Relaxed surfaces of ThHf2Fe9 (P63/mmc)

Miller indices refer to the conventional cell with roughly a = 5.0 Å, c = 16.1 Å. A slab's termination, or an adsorbate's site, needn't be the most stable one. Unless it was free, the lattice is the bulk crystal's, which may come from another functional.

A (0001) slab (18 Fe, 4 Hf and 2 Th atoms, net moment 39.3 μB), relaxed in r2SCAN with the first 11 atoms held:
24
Lattice="5.0315 0 0 -2.5157 4.3574 0 0 0 29.7344" pbc="T T F"
Fe 0 0 11.859
Hf 2.516 1.452 12.416
Fe 0 1.46 13.827
Fe -1.251 3.627 13.827
Fe 1.251 3.627 13.827
Fe 0 0 15.907
Th 2.516 1.452 15.907
Fe 0 2.905 15.907
Fe 0 1.46 17.987
Fe -1.251 3.627 17.987
Fe 1.251 3.627 17.987
Th 0 2.905 7.825
Fe 0 0 7.913
Fe 2.516 1.452 7.93
Fe 1.263 0.729 9.896
Fe 3.769 0.729 9.896
Fe 2.516 2.899 9.896
Hf 0 2.905 11.31
Hf 2.516 1.452 19.39
Fe 0 0 19.974
Hf 0 2.905 20.553
Fe 1.276 0.736 21.88
Fe 3.756 0.736 21.88
Fe 2.516 2.884 21.88

A (10-10) slab (54 Fe, 12 Hf and 6 Th atoms, net moment 119.6 μB), relaxed in r2SCAN:
72
Lattice="5.0315 0 0 0 16.1943 0 0 0 27.2546" pbc="T T F"
Fe 0 4.049 7.801
Th 0 12.146 7.803
Hf 0 8.611 7.915
Fe 2.516 10.094 7.934
Fe 2.516 14.198 7.934
Hf 0 15.68 7.915
Fe 1.213 1.98 8.577
Fe 3.818 1.98 8.577
Fe 1.213 6.117 8.577
Fe 3.818 6.117 8.577
Fe 2.516 4.049 9.08
Fe 2.516 0.016 9.305
Fe 2.516 8.081 9.305
Fe 2.516 12.146 9.332
Fe 1.234 10.059 9.978
Fe 3.798 10.059 9.978
Fe 1.234 14.233 9.978
Fe 3.798 14.233 9.978
Fe 2.516 2.002 10.725
Th 0 4.049 10.714
Fe 2.516 6.096 10.725
Fe 0 12.146 10.684
Hf 0 0.572 10.75
Hf 0 7.526 10.75
Fe 2.516 4.049 12.22
Hf 2.516 8.652 12.18
Fe 0 10.06 12.15
Th 2.516 12.146 12.158
Fe 0 14.232 12.15
Hf 2.516 15.639 12.18
Fe 1.263 1.976 12.912
Fe 3.768 1.976 12.912
Fe 1.263 6.121 12.912
Fe 3.768 6.121 12.912
Fe 0 0 13.627
Fe 0 4.049 13.647
Fe 0 8.097 13.627
Fe 0 12.146 13.607
Fe 1.263 10.073 14.343
Fe 3.768 10.073 14.343
Fe 1.263 14.218 14.343
Fe 3.768 14.218 14.343
Fe 2.516 12.146 15.035
Hf 2.516 0.555 15.075
Fe 0 1.963 15.105
Th 2.516 4.049 15.097
Fe 0 6.134 15.105
Hf 2.516 7.542 15.075
Hf 0 8.669 16.504
Fe 2.516 10.099 16.53
Th 0 12.146 16.541
Fe 2.516 14.193 16.53
Hf 0 15.623 16.504
Fe 0 4.049 16.571
Fe 1.234 1.962 17.277
Fe 3.798 1.962 17.277
Fe 1.234 6.136 17.277
Fe 3.798 6.136 17.277
Fe 2.516 4.049 17.922
Fe 2.516 8.114 17.949
Fe 2.516 16.178 17.949
Fe 2.516 12.146 18.175
Fe 1.213 10.077 18.678
Fe 3.818 10.077 18.678
Fe 1.213 14.214 18.678
Fe 3.818 14.214 18.678
Hf 0 0.514 19.339
Fe 2.516 1.997 19.32
Fe 2.516 6.101 19.32
Hf 0 7.583 19.339
Th 0 4.049 19.452
Fe 0 12.146 19.454

A (10-11) slab (54 Fe, 12 Hf and 6 Th atoms, net moment 119.7 μB), relaxed in r2SCAN with the first 24 atoms held:
72
Lattice="5.0315 0 0 2.5157 16.7702 0 0 0 27.7477" pbc="T T F"
Fe 2.516 2.023 12.018
Fe 3.78 16.597 12.175
Fe 6.283 16.597 12.175
Fe 2.516 14.506 12.368
Fe 3.78 12.415 12.562
Fe 6.283 12.415 12.562
Fe 5.031 10.219 12.719
Hf 2.516 6.47 13.214
Fe 1.264 3.843 13.256
Fe 3.767 3.843 13.256
Fe 5.031 1.645 13.42
Fe 5.031 7.835 13.574
Hf 5.031 14.667 13.916
Th 2.516 9.842 14.122
Fe 2.516 16.028 14.29
Fe 5.031 5.555 14.472
Fe 5.031 11.852 14.655
Th 2.516 1.268 14.823
Hf 2.516 13.213 15.029
Fe 5.031 3.274 15.371
Fe 5.031 9.464 15.524
Hf 2.516 4.639 15.73
Fe 1.264 7.266 15.689
Fe 3.767 7.266 15.689
Fe 5.031 3.224 7.82
Fe 1.251 1.033 8.035
Fe 3.78 1.033 8.035
Fe 5.031 15.626 8.254
Fe 3.792 13.533 8.452
Fe 6.271 13.533 8.452
Fe 2.516 11.397 8.612
Fe 2.516 2.884 9.05
Fe 1.216 4.997 9.093
Fe 3.815 4.997 9.093
Hf 5.031 7.538 9.059
Fe 2.516 8.958 9.424
Hf 2.516 15.8 9.647
Th 5.031 10.984 9.834
Fe 2.516 0.426 10.072
Fe 2.516 6.696 10.288
Fe 2.516 12.979 10.443
Th 5.031 2.413 10.601
Hf 5.031 14.36 10.845
Fe 2.516 4.402 11.156
Fe 2.516 10.602 11.313
Hf 5.031 5.765 11.544
Fe 3.797 8.404 11.466
Fe 6.266 8.404 11.466
Fe 5.031 0.87 16.265
Fe 3.754 15.474 16.395
Fe 6.309 15.474 16.395
Fe 5.031 13.386 16.562
Fe 3.776 11.277 16.778
Fe 6.287 11.277 16.778
Fe 2.516 9.078 16.934
Hf 5.031 5.33 17.389
Fe 1.237 2.686 17.47
Fe 3.794 2.686 17.47
Fe 2.516 0.496 17.592
Fe 2.516 6.705 17.78
Hf 2.516 13.546 18.036
Th 5.031 8.686 18.394
Fe 5.031 14.908 18.484
Fe 2.516 4.407 18.658
Fe 2.516 10.809 18.81
Th 5.031 0.126 19.1
Hf 5.031 12.141 19.085
Fe 2.516 2.103 19.468
Fe 2.516 8.248 19.656
Hf 5.031 3.528 19.836
Fe 1.225 6.114 19.814
Fe 3.807 6.114 19.814

A (10-12) slab (54 Fe, 12 Hf and 6 Th atoms, net moment 119.4 μB), relaxed in r2SCAN:
72
Lattice="5.0315 0 0 0 18.3902 0 0 0 27.1312" pbc="T T F"
Fe 0 3.621 7.933
Fe 1.291 5.716 8.245
Fe 3.741 5.716 8.245
Fe 0 1.069 8.275
Hf 0 16.602 8.407
Hf 2.516 8.229 8.764
Th 2.516 2.854 9.026
Fe 0 12.148 9.159
Fe 0 9.549 9.394
Fe 1.217 14.318 9.481
Fe 3.814 14.318 9.481
Fe 0 7.134 9.731
Fe 2.516 16.306 9.759
Fe 0 4.688 10.097
Fe 1.247 18.379 10.065
Fe 3.784 18.379 10.065
Th 2.516 11.471 10.218
Fe 0 2.186 10.397
Hf 2.516 5.935 10.774
Fe 1.28 8.532 11.265
Fe 3.751 8.532 11.265
Fe 0 13.225 11.326
Hf 0 16.147 11.356
Fe 0 10.716 11.584
Fe 2.516 1.498 11.656
Fe 1.257 3.664 11.994
Fe 3.775 3.664 11.994
Hf 2.516 14.473 12.037
Fe 2.516 17.374 11.997
Hf 0 6.238 12.557
Fe 2.516 10.025 12.855
Th 0 0.813 12.979
Fe 2.516 7.501 13.197
Fe 1.27 12.178 13.226
Fe 3.761 12.178 13.226
Fe 2.516 5.065 13.566
Fe 0 14.261 13.566
Fe 2.516 2.63 13.934
Fe 1.27 16.343 13.905
Fe 3.761 16.343 13.905
Th 0 9.317 14.152
Fe 2.516 0.105 14.276
Hf 0 3.892 14.574
Fe 1.257 6.467 15.138
Fe 3.775 6.467 15.138
Fe 2.516 11.147 15.134
Hf 2.516 14.048 15.094
Fe 2.516 8.633 15.475
Fe 0 17.805 15.548
Hf 0 12.374 15.776
Fe 0 15.296 15.805
Fe 1.28 1.599 15.866
Fe 3.751 1.599 15.866
Hf 2.516 4.196 16.357
Fe 0 7.945 16.735
Th 2.516 17.05 16.913
Fe 0 5.442 17.034
Fe 1.247 10.142 17.066
Fe 3.784 10.142 17.066
Fe 0 2.996 17.4
Fe 2.516 12.215 17.372
Fe 0 0.582 17.737
Fe 1.217 14.203 17.65
Fe 3.814 14.203 17.65
Fe 0 16.373 17.973
Th 2.516 7.277 18.106
Hf 2.516 1.902 18.367
Hf 0 11.919 18.724
Fe 1.291 4.415 18.886
Fe 3.741 4.415 18.886
Fe 0 9.062 18.856
Fe 0 6.51 19.198
